Relaxed surfaces of Ca2Cu12Zn5 (R-3m)

Miller indices refer to the conventional cell with roughly a = 8.7 Å, c = 12.7 Å. A slab's termination, or an adsorbate's site, needn't be the most stable one. Unless it was free, the lattice is the bulk crystal's, which may come from another functional.

A (0001) slab with Ca4Cu6Zn5 beyond the crystal's formula (Ca8Cu30Zn15), relaxed in r2SCAN:
53
Lattice="8.6134 0 0 -4.3067 7.4595 0 0 0 27.9557" pbc="T T F"
Ca 0 0 7.81
Ca 0 4.973 8.248
Zn 4.307 2.486 9.069
Zn 2.17 1.253 9.654
Zn 6.444 1.253 9.654
Zn 4.307 4.954 9.654
Cu 0 2.45 9.752
Cu -2.185 6.235 9.752
Cu 2.185 6.235 9.752
Cu 4.307 0.031 9.978
Cu 2.18 3.714 9.978
Cu 6.433 3.714 9.978
Zn 0 0 10.68
Ca 0 4.973 11.734
Cu 2.561 0.02 11.882
Cu 6.052 0.02 11.882
Cu 1.298 2.208 11.882
Cu 7.316 2.208 11.882
Cu 3.043 5.232 11.882
Cu 5.57 5.232 11.882
Ca 4.307 2.486 12.109
Zn 0 0 13.127
Cu -2.142 3.736 13.843
Cu 2.142 3.736 13.843
Cu 0 7.447 13.843
Zn 0 2.486 13.978
Zn -2.153 6.216 13.978
Zn 2.153 6.216 13.978
Cu 2.142 1.237 14.113
Cu 6.471 1.237 14.113
Cu 4.307 4.986 14.113
Zn 0 4.973 14.829
Ca 4.307 2.486 15.847
Cu -1.298 2.765 16.073
Cu 1.298 2.765 16.073
Cu -2.561 4.953 16.073
Cu 2.561 4.953 16.073
Cu -1.263 7.201 16.073
Cu 1.263 7.201 16.073
Ca 0 0 16.222
Zn 0 4.973 17.276
Cu 2.18 1.259 17.978
Cu 6.433 1.259 17.978
Cu 4.307 4.942 17.978
Cu 0 2.523 18.203
Cu -2.122 6.198 18.203
Cu 2.122 6.198 18.203
Zn 4.307 0.019 18.302
Zn 2.17 3.72 18.302
Zn 6.444 3.72 18.302
Zn 4.307 2.486 18.886
Ca 0 0 19.708
Ca 0 4.973 20.146

A (0001) slab with Ca4Zn5 beyond the crystal's formula (Ca14Cu60Zn30), relaxed in r2SCAN:
104
Lattice="8.6134 0 0 0 14.9189 0 0 0 27.9557" pbc="T T F"
Ca 0 14.911 7.81
Ca 0 4.955 8.239
Ca 4.307 12.46 8.279
Zn 4.307 2.486 9.058
Zn 0 9.952 9.065
Zn 2.172 1.251 9.652
Zn 6.442 1.251 9.652
Cu 0 2.446 9.741
Zn 4.307 4.966 9.662
Zn 2.147 8.715 9.675
Zn 6.466 8.715 9.675
Zn 0 12.416 9.663
Cu 2.135 6.209 9.829
Cu 6.478 6.209 9.829
Cu 2.118 13.698 9.767
Cu 6.495 13.698 9.767
Cu 4.307 9.977 9.852
Cu 4.307 0.037 10.001
Cu 2.179 3.706 9.964
Cu 6.434 3.706 9.964
Cu 0 7.499 9.97
Cu 2.12 11.184 9.998
Cu 6.493 11.184 9.998
Zn 4.307 7.463 10.333
Zn 0 0.007 10.685
Ca 0 4.971 11.723
Ca 4.307 12.439 11.797
Cu 2.559 0.02 11.893
Cu 6.054 0.02 11.893
Cu 1.299 2.21 11.878
Cu 7.314 2.21 11.878
Cu 3.044 5.212 11.886
Cu 5.57 5.212 11.886
Cu 1.73 7.493 11.891
Cu 6.884 7.493 11.891
Cu 2.993 9.681 11.905
Cu 5.62 9.681 11.905
Cu 1.263 12.696 11.897
Cu 7.35 12.696 11.897
Ca 4.307 2.475 12.11
Ca 0 9.958 12.115
Zn 4.307 7.459 12.912
Zn 0 0.001 13.129
Cu 2.138 3.736 13.841
Cu 6.475 3.736 13.841
Cu 0 7.439 13.83
Cu 2.169 11.201 13.852
Cu 6.444 11.201 13.852
Cu 4.307 14.907 13.86
Zn 0 2.486 13.978
Zn 2.163 6.219 13.964
Zn 6.45 6.219 13.964
Zn 4.307 9.946 13.978
Zn 2.163 13.673 13.992
Zn 6.45 13.673 13.992
Cu 2.138 1.237 14.115
Cu 6.475 1.237 14.115
Cu 4.307 4.985 14.096
Cu 2.169 8.691 14.104
Cu 6.444 8.691 14.104
Cu 0 12.453 14.126
Zn 0 4.972 14.827
Zn 4.307 12.433 15.043
Ca 4.307 2.498 15.845
Ca 0 9.933 15.84
Cu 1.299 2.763 16.077
Cu 7.314 2.763 16.077
Cu 2.559 4.953 16.062
Cu 6.054 4.953 16.062
Cu 1.263 7.196 16.058
Cu 7.35 7.196 16.058
Cu 2.993 10.211 16.051
Cu 5.62 10.211 16.051
Cu 1.73 12.399 16.064
Cu 6.884 12.399 16.064
Cu 3.044 14.68 16.07
Cu 5.57 14.68 16.07
Ca 0 0.002 16.233
Ca 4.307 7.453 16.158
Zn 0 4.966 17.27
Zn 4.307 12.429 17.623
Cu 2.179 1.267 17.991
Cu 6.434 1.267 17.991
Cu 4.307 4.936 17.955
Cu 2.12 8.707 17.958
Cu 6.493 8.707 17.958
Cu 0 12.393 17.986
Cu 4.307 9.915 18.104
Cu 2.135 13.683 18.126
Cu 6.478 13.683 18.126
Cu 0 2.527 18.215
Cu 2.118 6.194 18.189
Cu 6.495 6.194 18.189
Zn 4.307 0.007 18.294
Zn 2.172 3.722 18.304
Zn 6.442 3.722 18.304
Zn 0 7.475 18.293
Zn 2.147 11.177 18.281
Zn 6.466 11.177 18.281
Zn 4.307 2.487 18.898
Zn 0 9.94 18.891
Ca 0 0.018 19.717
Ca 4.307 7.431 19.676
Ca 0 4.981 20.145

A (0001) slab with Ca6Zn3 beyond the crystal's formula (Ca16Cu60Zn28), relaxed in r2SCAN:
104
Lattice="8.6134 0 0 0 14.9189 0 0 0 27.9557" pbc="T T F"
Ca 4.307 7.503 7.815
Ca 0 14.873 7.811
Ca 0 4.978 8.226
Ca 4.307 12.434 8.243
Zn 4.307 2.485 9.054
Zn 2.167 1.249 9.64
Zn 6.446 1.249 9.64
Zn 4.307 4.96 9.634
Cu 0 2.462 9.74
Cu 2.182 6.25 9.737
Cu 6.432 6.25 9.737
Zn 2.083 8.746 9.695
Zn 6.531 8.746 9.695
Cu 4.307 9.887 9.743
Zn 0 12.346 9.699
Cu 2.103 13.686 9.748
Cu 6.51 13.686 9.748
Cu 4.307 0.033 9.976
Cu 2.183 3.715 9.963
Cu 6.43 3.715 9.963
Cu 0 7.421 10.05
Cu 2.192 11.207 10.058
Cu 6.421 11.207 10.058
Zn 0 0.039 10.689
Zn 4.307 7.427 10.693
Ca 0 4.954 11.737
Ca 4.307 12.454 11.764
Cu 2.554 0.02 11.876
Cu 6.059 0.02 11.876
Cu 1.3 2.215 11.877
Cu 7.314 2.215 11.877
Cu 3.04 5.229 11.869
Cu 5.573 5.229 11.869
Cu 1.745 7.475 11.888
Cu 6.868 7.475 11.888
Cu 3.017 9.657 11.887
Cu 5.596 9.657 11.887
Cu 1.261 12.699 11.894
Cu 7.353 12.699 11.894
Ca 0 9.944 12.008
Ca 4.307 2.486 12.102
Zn 0 -0.001 13.129
Zn 4.307 7.464 13.124
Cu 2.141 3.736 13.847
Cu 6.472 3.736 13.847
Cu 0 7.45 13.833
Cu 2.157 11.192 13.842
Cu 6.456 11.192 13.842
Cu 4.307 14.909 13.852
Zn 0 2.486 13.978
Zn 2.155 6.211 13.972
Zn 6.458 6.211 13.972
Zn 4.307 9.946 13.978
Zn 2.155 13.681 13.984
Zn 6.458 13.681 13.984
Cu 2.141 1.237 14.108
Cu 6.472 1.237 14.108
Cu 4.307 4.983 14.104
Cu 2.157 8.7 14.113
Cu 6.456 8.7 14.113
Cu 0 12.442 14.122
Zn 0 4.974 14.827
Zn 4.307 12.428 14.831
Ca 4.307 2.487 15.854
Ca 0 9.948 15.948
Cu 1.3 2.758 16.078
Cu 7.314 2.758 16.078
Cu 2.554 4.953 16.08
Cu 6.059 4.953 16.08
Cu 1.261 7.193 16.062
Cu 7.353 7.193 16.062
Cu 3.017 10.235 16.069
Cu 5.596 10.235 16.069
Cu 1.745 12.417 16.067
Cu 6.868 12.417 16.067
Cu 3.04 14.663 16.086
Cu 5.573 14.663 16.086
Ca 0 0.019 16.219
Ca 4.307 7.438 16.192
Zn 0 4.934 17.267
Zn 4.307 12.464 17.262
Cu 2.192 8.685 17.898
Cu 6.421 8.685 17.898
Cu 0 12.471 17.906
Cu 2.183 1.258 17.993
Cu 6.43 1.258 17.993
Cu 4.307 4.94 17.98
Cu 0 2.511 18.216
Cu 2.103 6.206 18.208
Cu 6.51 6.206 18.208
Cu 4.307 10.005 18.213
Cu 2.182 13.642 18.219
Cu 6.432 13.642 18.219
Zn 4.307 0.013 18.322
Zn 2.167 3.724 18.316
Zn 6.446 3.724 18.316
Zn 0 7.546 18.257
Zn 2.083 11.145 18.261
Zn 6.531 11.145 18.261
Zn 4.307 2.488 18.901
Ca 4.307 7.458 19.712
Ca 0 14.914 19.73
Ca 0 5.019 20.145
Ca 4.307 12.389 20.141

A (0001) slab with Ca2Cu6Zn5 beyond the crystal's formula (Ca6Cu30Zn15), relaxed in r2SCAN:
51
Lattice="8.6134 0 0 -4.3067 7.4595 0 0 0 27.1486" pbc="T T F"
Ca 0 0 7.87
Zn 0 4.973 8.662
Zn -2.146 3.734 9.284
Zn 2.146 3.734 9.284
Zn 0 7.451 9.284
Cu 2.136 1.233 9.448
Cu 6.478 1.233 9.448
Cu 4.307 4.993 9.448
Cu 0 2.522 9.591
Cu -2.123 6.199 9.591
Cu 2.123 6.199 9.591
Zn 4.307 2.486 9.953
Ca 0 0 11.387
Cu 3.045 0.239 11.504
Cu 5.568 0.239 11.504
Cu 1.73 2.517 11.504
Cu 6.884 2.517 11.504
Cu 2.991 4.703 11.504
Cu 5.622 4.703 11.504
Ca 0 4.973 11.716
Zn 4.307 2.486 12.527
Cu 0 2.461 13.443
Cu -2.175 6.229 13.443
Cu 2.175 6.229 13.443
Zn 2.153 1.243 13.574
Zn 6.46 1.243 13.574
Zn 4.307 4.973 13.574
Cu 4.307 0.025 13.706
Cu 2.175 3.717 13.706
Cu 6.438 3.717 13.706
Zn 0 0 14.622
Ca 0 4.973 15.432
Cu -1.262 2.247 15.645
Cu 1.262 2.247 15.645
Cu -2.991 5.243 15.645
Cu 2.991 5.243 15.645
Cu -1.73 7.429 15.645
Cu 1.73 7.429 15.645
Ca 4.307 2.486 15.762
Zn 0 0 17.196
Cu -2.123 3.747 17.558
Cu 2.123 3.747 17.558
Cu 0 7.424 17.558
Cu 2.171 1.253 17.7
Cu 6.443 1.253 17.7
Cu 4.307 4.953 17.7
Zn 0 2.495 17.865
Zn -2.146 6.212 17.865
Zn 2.146 6.212 17.865
Zn 0 4.973 18.487
Ca 4.307 2.486 19.279

A (0001) slab with Ca6Cu2Zn5 beyond the crystal's formula (Ca16Cu62Zn30), relaxed in r2SCAN:
108
Lattice="8.6134 0 0 0 14.9189 0 0 0 27.9557" pbc="T T F"
Ca 0.19 0.028 7.743
Ca 4.301 7.437 7.817
Cu 3.237 0.243 7.967
Ca 4.339 12.357 8.182
Ca 8.599 4.993 8.256
Zn 4.291 2.455 8.944
Zn 0.001 9.941 9.06
Zn 6.47 1.251 9.624
Zn 2.136 8.715 9.648
Zn 0.01 12.413 9.636
Zn 4.301 4.93 9.657
Zn 6.478 8.705 9.653
Cu 2.16 13.691 9.694
Cu 6.519 13.682 9.742
Zn 2.129 1.335 9.768
Cu 8.585 2.49 9.785
Cu 2.186 6.246 9.763
Cu 6.415 6.231 9.764
Cu 4.311 9.895 9.754
Cu 6.408 3.709 9.96
Cu 2.157 3.762 10.011
Cu 8.61 7.494 9.985
Cu 2.133 11.167 9.969
Cu 6.501 11.164 9.976
Cu 4.367 0.01 10.055
Zn 8.606 14.908 10.645
Zn 4.308 7.455 10.688
Ca 4.321 12.423 11.725
Ca 8.604 4.992 11.75
Cu 1.279 12.693 11.849
Cu 2.55 0.013 11.869
Cu 6.105 0.021 11.883
Cu 1.284 2.231 11.908
Cu 7.293 2.234 11.895
Cu 5.57 5.223 11.897
Cu 3.054 5.253 11.897
Cu 1.742 7.489 11.887
Cu 6.864 7.478 11.893
Cu 3.01 9.672 11.883
Cu 5.607 9.667 11.884
Cu 7.364 12.681 11.88
Ca 4.305 2.488 12.084
Ca 0.001 9.942 12.11
Zn 0.007 0 13.097
Zn 4.306 7.46 13.131
Cu 2.142 3.742 13.839
Cu 2.168 11.197 13.834
Cu 6.451 11.192 13.842
Cu 4.312 14.902 13.814
Cu 6.467 3.74 13.857
Cu 8.606 7.452 13.852
Zn 0 2.486 13.978
Zn 2.145 6.223 13.982
Zn 6.456 6.219 13.998
Zn 4.307 9.946 13.978
Zn 2.158 13.673 13.958
Zn 6.468 13.669 13.974
Cu 2.147 1.233 14.099
Cu 6.471 1.231 14.117
Cu 4.302 4.99 14.142
Cu 2.163 8.7 14.113
Cu 6.445 8.695 14.122
Cu 0.007 12.439 14.103
Zn 4.308 12.432 14.824
Zn 8.607 4.973 14.859
Ca -0.001 9.949 15.846
Ca 4.308 2.485 15.872
Cu 7.329 2.742 16.048
Cu 1.32 2.739 16.061
Cu 2.509 4.952 16.073
Cu 6.063 4.96 16.087
Cu 1.25 7.211 16.075
Cu 7.334 7.199 16.107
Cu 3.006 10.225 16.072
Cu 5.604 10.22 16.073
Cu 1.749 12.414 16.062
Cu 6.871 12.403 16.069
Cu 5.559 14.638 16.059
Cu 3.043 14.668 16.058
Ca 4.292 7.469 16.23
Ca 0.01 14.9 16.205
Zn 0.007 4.984 17.311
Zn 4.305 12.437 17.268
Cu 6.456 1.211 17.945
Cu 4.246 4.963 17.901
Cu 2.206 1.264 17.995
Cu 2.112 8.728 17.98
Cu 6.48 8.725 17.987
Cu 0.003 12.398 17.971
Cu 0.028 2.483 18.171
Zn 6.484 3.638 18.187
Cu 2.095 6.209 18.214
Cu 4.303 9.997 18.201
Cu 6.427 13.646 18.192
Cu 2.198 13.661 18.192
Zn 4.312 0.043 18.299
Zn 2.144 3.722 18.332
Cu 6.454 6.201 18.262
Zn 8.603 7.479 18.32
Zn 2.136 11.187 18.303
Zn 6.477 11.177 18.308
Zn -0.001 9.951 18.896
Zn 4.322 2.518 19.012
Ca 0.014 14.899 19.699
Ca 4.274 7.535 19.773
Cu 5.376 4.73 19.989
Ca 4.313 12.455 20.139
Ca 8.423 4.945 20.212

A (0001) slab with Ca4Zn3 beyond the crystal's formula (Ca14Cu60Zn28), relaxed in r2SCAN:
102
Lattice="8.6134 0 0 0 14.9189 0 0 0 27.9557" pbc="T T F"
Ca 0 14.853 7.818
Ca 0 4.942 8.229
Ca 4.307 12.478 8.286
Zn 4.307 2.476 9.055
Zn 2.167 1.244 9.642
Zn 6.447 1.244 9.642
Cu 0 2.455 9.738
Zn 4.307 4.961 9.653
Zn 2.094 8.748 9.729
Zn 6.519 8.748 9.729
Zn 0 12.353 9.712
Cu 2.135 6.215 9.819
Cu 6.479 6.215 9.819
Cu 4.307 9.955 9.847
Cu 2.097 13.69 9.765
Cu 6.517 13.69 9.765
Cu 4.307 0.035 10.005
Cu 2.182 3.702 9.953
Cu 6.431 3.702 9.953
Cu 0 7.425 10.053
Cu 2.192 11.224 10.085
Cu 6.422 11.224 10.085
Zn 4.307 7.446 10.331
Zn 0 0.046 10.701
Ca 0 4.951 11.73
Ca 4.307 12.461 11.84
Cu 2.55 0.02 11.888
Cu 6.063 0.02 11.888
Cu 1.304 2.218 11.877
Cu 7.309 2.218 11.877
Cu 3.041 5.204 11.876
Cu 5.572 5.204 11.876
Cu 1.736 7.486 11.9
Cu 6.877 7.486 11.9
Cu 2.999 9.675 11.914
Cu 5.614 9.675 11.914
Cu 1.259 12.704 11.914
Cu 7.355 12.704 11.914
Ca 0 9.957 12.005
Ca 4.307 2.473 12.108
Zn 4.307 7.459 12.896
Zn 0 14.913 13.138
Cu 2.138 3.735 13.846
Cu 6.476 3.735 13.846
Cu 0 7.439 13.815
Cu 2.16 11.198 13.848
Cu 6.454 11.198 13.848
Cu 4.307 14.913 13.868
Zn 0 2.486 13.978
Zn 2.168 6.213 13.957
Zn 6.445 6.213 13.957
Zn 4.307 9.946 13.978
Zn 2.168 13.679 13.998
Zn 6.445 13.679 13.998
Cu 2.138 1.238 14.11
Cu 6.476 1.238 14.11
Cu 4.307 4.979 14.087
Cu 2.16 8.694 14.108
Cu 6.454 8.694 14.108
Cu 0 12.452 14.141
Zn 0 4.979 14.818
Zn 4.307 12.433 15.06
Ca 4.307 2.499 15.847
Cu 1.259 7.187 16.041
Cu 7.355 7.187 16.041
Ca 0 9.935 15.951
Cu 2.999 10.217 16.041
Cu 5.614 10.217 16.041
Cu 1.304 2.755 16.079
Cu 7.309 2.755 16.079
Cu 2.55 4.953 16.068
Cu 6.063 4.953 16.068
Ca 4.307 7.431 16.116
Cu 1.736 12.406 16.056
Cu 6.877 12.406 16.056
Cu 3.041 14.688 16.08
Cu 5.572 14.688 16.08
Ca 0 0.022 16.226
Zn 0 4.927 17.254
Zn 4.307 12.446 17.625
Cu 2.192 8.668 17.87
Cu 6.422 8.668 17.87
Cu 0 12.466 17.903
Cu 2.182 1.271 18.003
Cu 6.431 1.271 18.003
Cu 4.307 4.938 17.951
Cu 4.307 9.936 18.109
Cu 2.135 13.677 18.136
Cu 6.479 13.677 18.136
Cu 0 2.518 18.217
Cu 2.097 6.202 18.191
Cu 6.517 6.202 18.191
Zn 0 7.539 18.244
Zn 2.094 11.143 18.227
Zn 6.519 11.143 18.227
Zn 4.307 0.012 18.303
Zn 2.167 3.729 18.314
Zn 6.447 3.729 18.314
Zn 4.307 2.497 18.901
Ca 0 0.031 19.726
Ca 4.307 7.414 19.67
Ca 0 5.039 20.138

A (0001) slab with Ca4Cu6Zn17 beyond the crystal's formula (Ca6Cu18Zn22), relaxed in r2SCAN:
46
Lattice="8.6134 0 0 -4.3067 7.4595 0 0 0 23.7783" pbc="T T F"
Ca 0 0 7.4
Zn 3.059 0.264 7.677
Zn 5.554 0.264 7.677
Zn 1.758 2.517 7.677
Zn 6.855 2.517 7.677
Zn 3.006 4.678 7.677
Zn 5.608 4.678 7.677
Ca 0 4.973 7.741
Zn 4.307 2.486 8.716
Cu 0 2.483 9.664
Cu -2.157 6.218 9.664
Cu 2.157 6.218 9.664
Zn 2.161 1.248 9.828
Zn 6.452 1.248 9.828
Zn 4.307 4.964 9.828
Cu 4.307 0.008 10.016
Cu 2.161 3.726 10.016
Cu 6.453 3.726 10.016
Zn 0 0 10.636
Ca 0 4.973 11.743
Cu 2.547 0 11.889
Cu 6.066 0 11.889
Cu -1.274 2.206 11.889
Cu 1.274 2.206 11.889
Cu -3.033 5.253 11.889
Cu 3.033 5.253 11.889
Ca 4.307 2.486 12.035
Zn 0 0 13.142
Cu -2.146 3.734 13.762
Cu 2.146 3.734 13.762
Cu 0 7.451 13.762
Zn 0 2.495 13.951
Zn -2.146 6.212 13.951
Zn 2.146 6.212 13.951
Cu 2.15 1.241 14.114
Cu 6.464 1.241 14.114
Cu 4.307 4.977 14.114
Zn 0 4.973 15.062
Ca 4.307 2.486 16.037
Zn -1.301 2.781 16.101
Zn 1.301 2.781 16.101
Zn -2.549 4.942 16.101
Zn 2.549 4.942 16.101
Zn -1.248 7.196 16.101
Zn 1.248 7.196 16.101
Ca 0 0 16.379

A (0001) slab with Zn11 beyond the crystal's formula (Ca4Cu24Zn21), relaxed in r2SCAN:
49
Lattice="8.6134 0 0 -4.3067 7.4595 0 0 0 25.0864" pbc="T T F"
Zn 0 0 7.62
Zn 4.307 0.128 8.321
Zn 0 2.458 8.252
Zn 2.264 3.666 8.321
Zn 6.349 3.666 8.321
Zn -2.178 6.23 8.252
Zn 2.178 6.23 8.252
Cu 2.077 1.199 8.634
Cu 6.537 1.199 8.634
Cu 4.307 5.061 8.634
Zn 0 4.973 8.893
Ca 4.307 2.486 10.389
Cu -1.256 2.744 10.469
Cu 1.256 2.744 10.469
Cu -2.558 5 10.469
Cu 2.558 5 10.469
Cu -1.303 7.175 10.469
Cu 1.303 7.175 10.469
Ca 0 0 10.693
Zn 0 4.973 11.455
Cu 2.17 1.253 12.401
Cu 6.443 1.253 12.401
Cu 4.307 4.954 12.401
Zn 4.307 0 12.543
Zn -2.153 3.73 12.543
Zn 2.153 3.73 12.543
Cu 0 2.506 12.685
Cu -2.137 6.206 12.685
Cu 2.137 6.206 12.685
Zn 4.307 2.486 13.632
Ca 0 0 14.393
Cu 3.004 0.284 14.617
Cu 5.609 0.284 14.617
Cu 1.748 2.459 14.617
Cu 6.865 2.459 14.617
Cu 3.051 4.716 14.617
Cu 5.562 4.716 14.617
Ca 0 4.973 14.697
Zn 4.307 2.486 16.194
Cu 0 2.398 16.452
Cu -2.23 6.26 16.452
Cu 2.23 6.26 16.452
Zn 2.129 1.229 16.835
Zn 6.485 1.229 16.835
Zn -2.043 3.794 16.765
Zn 2.043 3.794 16.765
Zn 4.307 5.001 16.835
Zn 0 7.332 16.765
Zn 0 0 17.466

A (0001) slab with Ca2Cu6Zn20 beyond the crystal's formula (Ca4Cu18Zn25), relaxed in r2SCAN:
47
Lattice="8.6134 0 0 -4.3067 7.4595 0 0 0 23.6594" pbc="T T F"
Zn 2.192 1.265 7.522
Zn 6.422 1.265 7.522
Zn 0 2.542 7.519
Zn 4.307 4.929 7.522
Zn -2.105 6.188 7.519
Zn 2.105 6.188 7.519
Zn 4.307 0.024 7.872
Zn 2.174 3.718 7.872
Zn 6.439 3.718 7.872
Zn 0 0 8.116
Ca 0 4.973 9.741
Cu 2.549 0.018 9.751
Cu 6.065 0.018 9.751
Cu 1.29 2.198 9.751
Cu 7.324 2.198 9.751
Cu 3.048 5.244 9.751
Cu 5.566 5.244 9.751
Ca 4.307 2.486 9.912
Zn 0 0 10.698
Cu -2.145 3.735 11.687
Cu 2.145 3.735 11.687
Cu 0 7.45 11.687
Zn 0 2.486 11.83
Zn -2.153 6.216 11.83
Zn 2.153 6.216 11.83
Cu 2.145 1.238 11.972
Cu 6.468 1.238 11.972
Cu 4.307 4.983 11.972
Zn 0 4.973 12.962
Ca 4.307 2.486 13.747
Ca 0 0 13.918
Cu -1.29 2.775 13.908
Cu 1.29 2.775 13.908
Cu -2.549 4.955 13.908
Cu 2.549 4.955 13.908
Cu -1.259 7.189 13.908
Cu 1.259 7.189 13.908
Zn 0 4.973 15.544
Zn 2.174 1.255 15.788
Zn 6.439 1.255 15.788
Zn 4.307 4.949 15.788
Zn 4.307 0.044 16.137
Zn 0 2.431 16.141
Zn 2.192 3.708 16.137
Zn 6.422 3.708 16.137
Zn -2.202 6.244 16.141
Zn 2.202 6.244 16.141

A (0001) slab with Ca6Cu4Zn5 beyond the crystal's formula (Ca16Cu64Zn30), relaxed in r2SCAN:
110
Lattice="8.6134 0 0 0 14.9189 0 0 0 27.9557" pbc="T T F"
Ca 0 0.011 7.702
Ca 4.307 7.424 7.82
Cu 3.121 0.165 7.911
Cu 5.492 0.165 7.911
Ca 4.307 12.328 8.114
Ca 0 5.017 8.261
Zn 4.307 2.401 8.852
Zn 0 9.927 9.06
Zn 4.307 4.903 9.645
Zn 2.138 8.703 9.649
Zn 6.475 8.703 9.649
Zn 0 12.392 9.646
Zn 2.095 1.314 9.734
Zn 6.518 1.314 9.734
Cu 4.307 9.886 9.747
Cu 2.11 13.684 9.679
Cu 6.503 13.684 9.679
Cu 0 2.54 9.82
Cu 2.201 6.238 9.77
Cu 6.412 6.238 9.77
Cu 2.184 3.746 9.992
Cu 6.43 3.746 9.992
Cu 0 7.493 9.994
Cu 2.125 11.156 9.97
Cu 6.488 11.156 9.97
Cu 4.307 0.002 10.09
Zn 4.307 7.451 10.696
Zn 0 14.884 10.653
Ca 4.307 12.419 11.713
Ca 0 4.999 11.759
Cu 2.515 0.013 11.874
Cu 6.098 0.013 11.874
Cu 1.307 2.237 11.914
Cu 7.306 2.237 11.914
Cu 3.054 5.241 11.902
Cu 5.56 5.241 11.902
Cu 1.743 7.485 11.895
Cu 6.87 7.485 11.895
Cu 3.009 9.667 11.883
Cu 5.604 9.667 11.883
Cu 1.27 12.688 11.851
Cu 7.344 12.688 11.851
Ca 4.307 2.483 12.058
Ca 0 9.941 12.112
Zn 0 0.001 13.102
Zn 4.307 7.459 13.14
Cu 2.15 3.743 13.846
Cu 6.464 3.743 13.846
Cu 2.167 11.194 13.834
Cu 6.447 11.194 13.834
Cu 4.307 14.9 13.797
Cu 0 7.454 13.868
Zn 0 2.486 13.978
Zn 2.152 6.223 13.994
Zn 6.462 6.223 13.994
Zn 4.307 9.946 13.978
Zn 2.152 13.668 13.962
Zn 6.462 13.668 13.962
Cu 2.15 1.23 14.109
Cu 6.464 1.23 14.109
Cu 2.167 8.698 14.122
Cu 6.447 8.698 14.122
Cu 0 12.438 14.088
Cu 4.307 4.991 14.158
Zn 4.307 12.433 14.816
Zn 0 4.972 14.854
Ca 0 9.951 15.844
Ca 4.307 2.49 15.898
Cu 1.307 2.736 16.042
Cu 7.306 2.736 16.042
Cu 2.515 4.96 16.081
Cu 6.098 4.96 16.081
Cu 1.27 7.204 16.104
Cu 7.344 7.204 16.104
Cu 3.009 10.225 16.073
Cu 5.604 10.225 16.073
Cu 1.743 12.407 16.061
Cu 6.87 12.407 16.061
Cu 3.054 14.651 16.053
Cu 5.56 14.651 16.053
Ca 4.307 7.473 16.243
Ca 0 14.893 16.197
Zn 0 5.008 17.303
Zn 4.307 12.441 17.26
Cu 4.307 4.971 17.865
Cu 2.184 1.227 17.963
Cu 6.43 1.227 17.963
Cu 2.125 8.736 17.985
Cu 6.488 8.736 17.985
Cu 0 12.399 17.962
Cu 0 2.433 18.136
Zn 2.095 3.659 18.222
Zn 6.518 3.659 18.222
Cu 4.307 10.006 18.208
Cu 2.201 13.654 18.186
Cu 6.412 13.654 18.186
Zn 4.307 0.07 18.311
Cu 2.11 6.208 18.276
Cu 6.503 6.208 18.276
Zn 0 7.5 18.309
Zn 2.138 11.189 18.306
Zn 6.475 11.189 18.306
Zn 0 9.965 18.896
Zn 4.307 2.572 19.104
Ca 0 14.875 19.695
Ca 4.307 7.564 19.842
Cu 3.121 4.808 20.045
Cu 5.492 4.808 20.045
Ca 4.307 12.468 20.136
Ca 0 4.962 20.254

A (0001) slab with Ca4Cu6Zn3 beyond the crystal's formula (Ca8Cu30Zn13), relaxed in r2SCAN:
51
Lattice="8.6134 0 0 -4.3067 7.4595 0 0 0 27.9557" pbc="T T F"
Ca 0 0 7.824
Ca 0 4.973 8.235
Zn 2.216 1.279 9.692
Zn 6.397 1.279 9.692
Cu 0 2.435 9.738
Zn 4.307 4.9 9.692
Cu -2.198 6.242 9.738
Cu 2.198 6.242 9.738
Cu -2.119 3.75 10.05
Cu 2.119 3.75 10.05
Cu 0 7.42 10.05
Zn 0 0 10.705
Ca 0 4.973 11.772
Cu 2.554 0.017 11.885
Cu 6.059 0.017 11.885
Cu 1.292 2.203 11.885
Cu 7.322 2.203 11.885
Cu 3.044 5.239 11.885
Cu 5.569 5.239 11.885
Ca 4.307 2.486 12.004
Zn 0 0 13.132
Cu -2.15 3.732 13.844
Cu 2.15 3.732 13.844
Cu 0 7.456 13.844
Zn 0 2.486 13.978
Zn -2.153 6.216 13.978
Zn 2.153 6.216 13.978
Cu 2.15 1.241 14.111
Cu 6.463 1.241 14.111
Cu 4.307 4.977 14.111
Zn 0 4.973 14.823
Ca 4.307 2.486 15.952
Cu -1.292 2.77 16.071
Cu 1.292 2.77 16.071
Cu -2.554 4.956 16.071
Cu 2.554 4.956 16.071
Cu -1.262 7.193 16.071
Cu 1.262 7.193 16.071
Ca 0 0 16.184
Zn 0 4.973 17.251
Cu 2.119 1.223 17.906
Cu 6.494 1.223 17.906
Cu 4.307 5.013 17.906
Cu 0 2.538 18.217
Cu -2.109 6.191 18.217
Cu 2.109 6.191 18.217
Zn 4.307 0.072 18.264
Zn 2.216 3.693 18.264
Zn 6.397 3.693 18.264
Ca 0 0 19.721
Ca 0 4.973 20.132
